Relaxed surfaces of LiAl5Sc2 (I4/mmm)

Miller indices refer to the conventional cell with roughly a = 5.8 Å, c = 8.2 Å. A slab's termination, or an adsorbate's site, needn't be the most stable one. Unless it was free, the lattice is the bulk crystal's, which may come from another functional.

A (101) slab (15 Al, 3 Li and 6 Sc atoms), relaxed in r2SCAN+rVV10 with the first 8 atoms held:
24
Lattice="5.7838 0 0 2.8919 5.0369 0 0 0 26.7388" pbc="T T F"
Al 1.446 0.914 12.186
Al 4.338 0.914 12.186
Sc 2.892 3.432 12.186
Li 5.784 3.432 12.186
Al 2.892 1.772 14.553
Sc 5.784 1.772 14.553
Al 4.338 4.29 14.553
Al 7.23 4.29 14.553
Li 2.892 1.736 7.221
Sc 5.784 1.645 7.486
Al 4.314 4.137 7.462
Al 7.254 4.137 7.462
Al 5.784 0.04 9.829
Sc 2.892 0.114 9.794
Al 4.331 2.605 9.795
Al 7.236 2.605 9.795
Sc 2.892 0.12 16.9
Li 5.784 0.116 16.947
Al 4.364 2.62 16.951
Al 7.203 2.62 16.951
Sc 2.892 3.494 19.302
Al 5.784 3.464 19.328
Al 1.424 1.023 19.362
Al 4.36 1.023 19.362

A (110) slab (15 Al, 3 Li and 6 Sc atoms), relaxed in r2SCAN+rVV10 with the first 8 atoms held:
24
Lattice="5.8081 0 0 0.0484 5.8079 0 0 0 25.1245" pbc="T T F"
Al 1.464 1.452 11.54
Sc 4.368 1.452 11.54
Sc 1.488 4.356 11.54
Al 4.392 4.356 11.54
Li 0 0 13.585
Al 2.904 0 13.585
Al 0.024 2.904 13.585
Al 2.928 2.904 13.585
Sc 4.437 1.383 7.357
Sc 1.42 4.425 7.357
Al 1.527 1.514 7.57
Al 4.33 4.294 7.57
Al 2.904 0 9.449
Al 0.024 2.904 9.449
Al 0 0 9.476
Li 2.928 2.904 9.465
Sc 4.351 1.47 15.622
Sc 1.506 4.338 15.622
Al 1.485 1.473 15.713
Al 4.372 4.335 15.713
Al 0 0 17.633
Al 2.904 0 17.582
Al 0.024 2.904 17.582
Li 2.928 2.904 18.035

A (211) slab (25 Al, 5 Li and 10 Sc atoms), relaxed in r2SCAN+rVV10 with the first 12 atoms held:
40
Lattice="5.8081 0 0 -2.8315 9.624 0 0 0 27.2404" pbc="T T F"
Sc 1.44 3.031 12.386
Al 4.344 3.031 12.386
Al 0.024 7.843 12.386
Li 2.928 7.843 12.386
Al 1.416 0.402 13.62
Sc 4.32 0.402 13.62
Al 0 5.214 13.62
Al 2.904 5.214 13.62
Al -0.024 2.585 14.854
Li 2.88 2.585 14.854
Sc -1.44 7.397 14.854
Al 1.464 7.397 14.854
Li 1.687 8.263 6.908
Al -1.247 7.903 7.645
Sc 1.526 1.028 8.597
Al 0.19 5.931 8.654
Al 2.956 5.983 8.681
Al 4.379 1.359 8.769
Li 0.033 3.444 9.753
Al 2.919 3.461 9.79
Sc 1.419 8.316 9.828
Al -1.484 8.305 10.204
Al -0.036 0.869 11.112
Al 2.903 0.857 11.145
Sc -1.396 5.627 11.148
Al 1.492 5.645 11.114
Sc 1.431 4.783 16.033
Al 4.345 4.753 16.108
Al 0.006 9.594 16.116
Al 2.92 9.577 16.109
Li -0.018 6.946 17.309
Al 2.914 6.935 17.326
Sc 4.353 2.094 17.403
Al 1.421 2.179 17.397
Al 1.402 9.009 18.42
Al -0.02 4.339 18.576
Al 2.903 4.355 18.565
Sc -1.51 9.159 18.65
Al -1.432 6.4 19.665
Sc 1.486 6.564 19.794

A (213) slab (30 Al, 6 Li and 12 Sc atoms), relaxed in r2SCAN+rVV10 with the first 24 atoms held:
48
Lattice="5.8081 0 0 2.8798 12.6083 0 0 0 27.1454" pbc="T T F"
Al 1.367 4.331 11.218
Sc 4.271 4.331 11.218
Al 2.807 10.635 11.218
Li 5.711 10.635 11.218
Al 1.367 0.351 12.16
Sc 4.271 0.351 12.16
Al 2.807 6.655 12.16
Al 5.711 6.655 12.16
Al 2.807 2.675 13.102
Li 5.711 2.675 13.102
Al 4.247 8.979 13.102
Sc 7.151 8.979 13.102
Sc 1.343 5 14.044
Al 4.247 5 14.044
Al 2.783 11.304 14.044
Al 5.687 11.304 14.044
Sc 1.343 1.02 14.986
Al 4.247 1.02 14.986
Li 2.783 7.324 14.986
Al 5.687 7.324 14.986
Al 2.783 3.344 15.928
Al 5.687 3.344 15.928
Sc 4.223 9.648 15.928
Al 7.127 9.648 15.928
Li 5.668 1.221 7.182
Al 2.836 1.323 7.596
Al 4.32 3.476 8.397
Sc 1.384 3.568 8.408
Li 2.819 6.047 9.148
Al 5.838 5.961 9.347
Sc 4.263 12.289 9.348
Al 7.185 12.372 9.301
Al 2.832 1.995 10.305
Al 5.726 1.99 10.287
Al 7.225 8.244 10.291
Sc 4.318 8.328 10.303
Li 5.689 11.964 16.813
Al 1.321 5.645 16.928
Sc 4.239 5.6 16.872
Al 8.537 11.973 16.867
Sc 4.217 1.792 17.785
Al 5.69 7.875 17.815
Al 1.29 1.641 17.886
Al 2.736 7.911 17.863
Sc 7.091 10.222 18.738
Al 4.153 10.393 18.788
Al 5.621 12.571 19.43
Al 8.473 12.59 19.499
